Relaxed surfaces of SnZr8 (I4/mmm)

Miller indices refer to the conventional cell with roughly a = 9.8 Å, c = 4.3 Å. A slab's termination, or an adsorbate's site, needn't be the most stable one. Unless it was free, the lattice is the bulk crystal's, which may come from another functional.

A (001) slab (5 Sn and 40 Zr atoms), relaxed in r2SCAN:
45
Lattice="9.7378 0 0 0 9.7378 0 0 0 23.6961" pbc="T T F"
Sn 0 0 7.364
Zr 3.186 0 7.553
Zr 6.552 0 7.553
Zr 0 3.186 7.553
Zr 0 6.552 7.553
Zr 3.298 3.298 7.666
Zr 6.44 3.298 7.666
Zr 3.298 6.44 7.666
Zr 6.44 6.44 7.666
Zr 1.644 1.644 9.599
Zr 8.093 1.644 9.599
Zr 1.644 8.093 9.599
Zr 8.093 8.093 9.599
Zr 4.869 1.639 9.656
Zr 1.639 4.869 9.656
Sn 4.869 4.869 9.734
Zr 8.099 4.869 9.656
Zr 4.869 8.099 9.656
Sn 0 0 11.848
Zr 3.228 0 11.848
Zr 6.509 0 11.848
Zr 0 3.228 11.848
Zr 3.24 3.24 11.848
Zr 6.497 3.24 11.848
Zr 0 6.509 11.848
Zr 3.24 6.497 11.848
Zr 6.497 6.497 11.848
Zr 4.869 1.639 14.04
Zr 1.639 4.869 14.04
Sn 4.869 4.869 13.962
Zr 8.099 4.869 14.04
Zr 4.869 8.099 14.04
Zr 1.644 1.644 14.097
Zr 8.093 1.644 14.097
Zr 1.644 8.093 14.097
Zr 8.093 8.093 14.097
Zr 3.298 3.298 16.03
Zr 6.44 3.298 16.03
Zr 3.298 6.44 16.03
Zr 6.44 6.44 16.03
Zr 3.186 0 16.143
Zr 6.552 0 16.143
Zr 0 3.186 16.143
Zr 0 6.552 16.143
Sn 0 0 16.332

A (301) slab (4 Sn and 32 Zr atoms), relaxed in r2SCAN:
36
Lattice="9.4842 0 0 4.4851 8.3567 0 0 0 22.8302" pbc="T T F"
Sn 2.987 1.787 7.325
Zr 12.405 7.421 7.458
Zr 6.144 1.783 7.589
Zr 4.476 4.571 7.589
Zr 9.279 1.719 7.655
Zr 10.828 4.594 7.687
Zr 5.902 7.363 7.655
Zr 9.168 7.368 7.687
Zr 7.638 4.569 7.782
Zr 10.931 2.749 10.006
Zr 4.662 2.789 10.042
Zr 12.47 5.645 10.011
Zr 7.592 8.332 10.006
Zr 10.87 8.318 10.011
Sn 0 0 10.158
Zr 7.788 2.723 10.205
Zr 9.255 5.537 10.212
Zr 6.083 5.574 10.205
Zr 1.724 1.031 12.618
Zr 4.897 0.994 12.625
Zr 3.191 3.845 12.625
Sn 10.979 6.568 12.672
Zr 7.994 0.923 12.82
Zr 6.317 3.779 12.788
Zr 9.532 3.819 12.824
Zr 4.594 6.607 12.82
Zr 7.872 6.593 12.824
Zr 3.341 1.999 15.048
Zr 9.636 1.974 15.143
Zr 6.296 7.556 15.143
Zr 6.503 1.997 15.241
Zr 4.835 4.785 15.241
Zr 11.184 4.849 15.175
Zr 9.562 7.561 15.175
Zr 12.544 7.504 15.372
Sn 7.992 4.781 15.505

A (110) slab (2 Sn and 16 Zr atoms), relaxed in r2SCAN with the first 6 atoms held:
18
Lattice="4.348 0 0 2.174 6.8857 0 0 0 26.4999" pbc="T T F"
Zr 0 0 12.114
Zr 2.174 2.286 12.1
Zr 4.348 4.6 12.1
Sn 2.174 0 14.386
Zr 4.348 2.271 14.386
Zr 2.174 4.614 14.386
Sn 0 0 7.513
Zr 2.174 2.205 7.583
Zr 4.348 4.681 7.583
Zr 2.174 0 9.754
Zr 4.348 2.301 9.762
Zr 2.174 4.585 9.762
Zr 2.174 2.279 16.748
Zr 4.348 4.607 16.748
Zr 0 0 16.757
Zr 2.174 0 18.883
Zr 4.348 2.289 18.9
Zr 2.174 4.596 18.9

A (211) slab (4 Sn and 32 Zr atoms), relaxed in r2SCAN:
36
Lattice="7.2207 0 0 -1.9637 9.2787 0 0 0 26.2991" pbc="T T F"
Zr 2.87 2.418 7.709
Zr 2.131 5.676 7.702
Zr 1.614 8.699 7.767
Sn -0.695 6.507 8.429
Zr 0.614 0.339 8.532
Zr 0.116 3.494 8.594
Zr 5.091 1.322 9.56
Zr 4.329 4.363 9.553
Zr 3.701 7.496 9.572
Zr 2.191 2.118 10.634
Zr 1.534 5.243 10.641
Zr 0.802 8.347 10.603
Sn 7.214 0.008 11.589
Zr -0.636 3.095 11.6
Zr 5.881 6.2 11.612
Zr 4.4 0.938 12.627
Zr 3.075 7.13 12.631
Zr 3.782 4.013 12.665
Zr 0.166 8.045 13.634
Zr 1.512 1.841 13.672
Zr 0.873 4.927 13.668
Sn 5.919 2.771 14.71
Zr 5.288 5.858 14.687
Zr 4.584 8.963 14.699
Zr 3.72 0.662 15.665
Zr 3.146 3.711 15.697
Zr 2.414 6.815 15.658
Zr 0.821 1.457 16.739
Zr 0.247 4.561 16.727
Zr -0.381 7.695 16.746
Zr 3.832 8.564 17.706
Zr 5.298 2.44 17.767
Sn 4.643 5.551 17.87
Zr 2.334 3.359 18.532
Zr 3.041 0.361 18.59
Zr 1.817 6.382 18.597

A (411) slab (10 Sn and 80 Zr atoms), relaxed in r2SCAN:
90
Lattice="9.4842 0 0 4.0181 20.947 0 0 0 25.3983" pbc="T T F"
Sn 7.912 5.593 7.587
Zr 1.516 5.706 7.722
Zr 4.853 5.776 7.711
Zr 9.476 3.074 8.329
Zr 6.283 3.014 8.432
Zr 3.136 3.063 8.387
Zr 11.42 13.618 8.445
Zr 8.302 13.358 8.474
Zr 5.125 13.357 8.618
Zr 9.942 10.89 8.839
Zr 7.899 0.266 8.854
Zr 3.365 10.96 8.906
Zr 4.641 0.319 9.043
Zr 1.409 0.38 8.985
Zr 6.679 10.845 8.97
Sn 6.998 18.495 9.386
Zr 8.159 8.028 9.459
Sn 5.009 8.145 9.507
Zr 1.844 8.142 9.608
Zr 10.173 18.598 9.553
Zr 3.819 18.673 9.618
Zr 8.552 15.796 10.25
Zr 3.298 5.439 10.271
Zr 6.39 5.413 10.319
Zr 9.654 5.407 10.37
Zr 5.429 15.851 10.397
Zr 11.779 15.924 10.442
Zr 7.971 2.615 10.941
Zr 10.016 13.135 11.032
Zr 1.612 2.698 11.115
Zr 4.729 2.707 11.082
Zr 3.61 13.217 11.148
Zr 6.863 13.182 11.124
Zr 8.394 10.437 11.485
Zr 5.134 10.521 11.525
Zr 7.099 20.916 11.534
Zr 10.37 20.938 11.508
Sn 9.464 0.012 11.629
Sn 2.024 10.476 11.656
Zr 6.648 7.799 12.25
Zr 8.638 18.185 12.204
Zr 3.494 7.774 12.291
Zr 9.806 7.827 12.306
Zr 5.42 18.253 12.3
Zr 11.805 18.312 12.344
Zr 8.181 5.025 13.092
Zr 1.855 5.053 13.149
Zr 5.009 5.078 13.107
Zr 7.101 15.546 13.098
Zr 10.2 15.488 13.055
Zr 3.883 15.614 13.194
Sn 6.479 2.376 13.742
Sn 8.524 12.84 13.769
Zr 3.37 2.331 13.874
Zr 9.593 2.416 13.913
Zr 5.422 12.883 13.865
Zr 11.636 12.861 13.89
Zr 3.774 10.146 14.316
Zr 6.891 10.154 14.283
Zr 5.659 20.617 14.275
Zr 8.911 20.582 14.251
Zr 11.989 20.664 14.366
Zr 10.017 10.237 14.457
Zr 8.334 7.446 15.028
Zr 7.092 17.948 15.001
Zr 10.226 17.875 14.957
Zr 2.113 7.439 15.079
Zr 5.205 7.413 15.127
Zr 3.97 18.003 15.149
Zr 6.659 4.71 15.79
Zr 8.703 15.126 15.78
Zr 11.833 15.201 15.845
Sn 3.494 4.707 15.892
Zr 9.828 4.825 15.94
Sn 5.523 15.304 16.012
Zr 1.824 2.007 16.428
Zr 3.862 12.533 16.355
Zr 7.094 12.472 16.413
Zr 5.139 1.892 16.493
Zr 10.088 12.586 16.545
Zr 8.045 1.962 16.56
Zr 7.396 20.442 16.78
Zr 4.22 20.442 16.924
Zr 2.22 9.838 16.967
Zr 5.367 9.789 17.011
Zr 10.586 20.181 16.954
Zr 8.511 9.778 17.07
Zr 3.651 7.076 17.687
Zr 6.987 7.146 17.676
Sn 10.076 7.259 17.811

A (411) slab (5 Sn and 40 Zr atoms), relaxed in r2SCAN with the first 15 atoms held:
45
Lattice="9.4842 0 0 2.0091 10.4735 0 0 0 24.7137" pbc="T T F"
Zr 1.659 2.687 10.973
Zr 4.835 2.697 10.981
Zr 7.989 2.683 10.988
Sn 0 0 11.661
Zr 6.34 0.012 11.672
Zr 5.153 10.461 11.651
Zr 3.504 7.791 12.335
Zr 6.659 7.777 12.342
Zr 9.834 7.786 12.35
Zr 8.154 5.066 13.048
Zr 1.845 5.076 13.057
Zr 4.999 5.061 13.063
Zr 3.35 2.391 13.748
Sn 6.494 2.379 13.737
Zr 9.638 2.366 13.726
Sn 7.935 5.642 7.571
Zr 1.562 5.682 7.707
Zr 4.835 5.803 7.701
Zr 3.216 3.074 8.313
Zr 6.353 3.052 8.315
Zr 9.485 3.088 8.306
Zr 7.867 0.299 8.937
Zr 1.419 0.37 8.96
Zr 4.687 0.356 9.058
Sn 5.039 8.15 9.549
Zr 8.169 8.075 9.458
Zr 1.871 8.126 9.617
Zr 3.315 5.439 10.271
Zr 6.408 5.432 10.292
Zr 9.641 5.43 10.32
Zr 3.675 10.123 14.336
Zr 6.888 10.17 14.379
Zr 9.985 10.173 14.388
Zr 8.263 7.461 15.044
Zr 1.99 7.457 15.104
Zr 5.103 7.463 15.062
Zr 9.841 4.735 15.735
Zr 6.725 4.666 15.752
Sn 3.501 4.788 15.932
Zr 1.841 2.051 16.347
Zr 5.103 2.021 16.442
Zr 8.102 2.015 16.455
Zr 2.209 9.952 16.917
Zr 5.366 9.996 16.892
Zr 8.569 9.845 17.012

A (100) slab (3 Sn and 24 Zr atoms), relaxed in r2SCAN with the first 9 atoms held:
27
Lattice="4.348 0 0 0 9.7378 0 0 0 28.0006" pbc="T T F"
Zr 2.174 1.636 12.369
Sn 2.174 4.869 12.369
Zr 2.174 8.101 12.369
Zr 0 0 14.005
Zr 0 3.263 13.975
Zr 0 6.475 13.975
Zr 2.174 1.606 15.632
Zr 2.174 4.869 15.601
Zr 2.174 8.132 15.632
Sn 0 0 7.604
Zr 0 3.217 7.597
Zr 0 6.521 7.597
Zr 2.174 1.655 9.105
Zr 2.174 4.869 9.059
Zr 2.174 8.083 9.105
Zr 0 3.264 10.73
Zr 0 6.474 10.73
Zr 0 0 10.814
Sn 0 0 17.238
Zr 0 3.202 17.268
Zr 0 6.535 17.268
Zr 2.174 4.869 18.829
Zr 2.174 1.613 18.862
Zr 2.174 8.124 18.862
Zr 0 0 20.291
Zr 0 3.278 20.392
Zr 0 6.46 20.392

A (101) slab (6 Sn and 48 Zr atoms), relaxed in r2SCAN with the first 24 atoms held:
54
Lattice="9.7378 0 0 0 10.6645 0 0 0 26.9231" pbc="T T F"
Zr 1.606 2.353 11.483
Zr 4.869 2.381 11.47
Zr 8.132 2.353 11.483
Zr 0 7.713 11.47
Zr 3.263 7.685 11.483
Zr 6.475 7.685 11.483
Zr 0 4.724 12.805
Zr 3.263 4.752 12.792
Zr 6.475 4.752 12.792
Zr 1.606 10.084 12.792
Zr 4.869 10.057 12.805
Zr 8.132 10.084 12.792
Sn 0 1.773 14.123
Zr 3.233 1.773 14.123
Zr 6.505 1.773 14.123
Zr 1.636 7.105 14.123
Sn 4.869 7.105 14.123
Zr 8.101 7.105 14.123
Zr 4.869 4.153 15.44
Zr 0 9.486 15.44
Zr 1.606 4.126 15.453
Zr 8.132 4.126 15.453
Zr 3.263 9.458 15.453
Zr 6.475 9.458 15.453
Zr 3.312 5.895 7.767
Zr 6.426 5.895 7.767
Zr 0 5.836 7.851
Zr 4.869 8.213 8.84
Zr 1.648 8.186 8.865
Zr 8.089 8.186 8.865
Zr 0 2.998 8.976
Zr 3.29 3.092 8.975
Zr 6.448 3.092 8.975
Sn 0 0.007 10.001
Sn 4.869 5.349 10.246
Zr 3.204 10.637 10.216
Zr 6.534 10.637 10.216
Zr 1.694 5.313 10.269
Zr 8.044 5.313 10.269
Zr 1.577 1.154 16.699
Zr 8.161 1.154 16.699
Zr 0 6.511 16.701
Zr 3.236 6.519 16.724
Zr 6.501 6.519 16.724
Zr 4.869 1.166 16.847
Zr 3.223 3.691 18.035
Zr 6.515 3.691 18.035
Zr 1.709 8.834 18.001
Zr 8.028 8.834 18.001
Sn 4.869 8.95 18.146
Sn 0 3.447 18.179
Zr 1.548 5.871 19.142
Zr 8.189 5.871 19.142
Zr 4.869 6.085 19.151
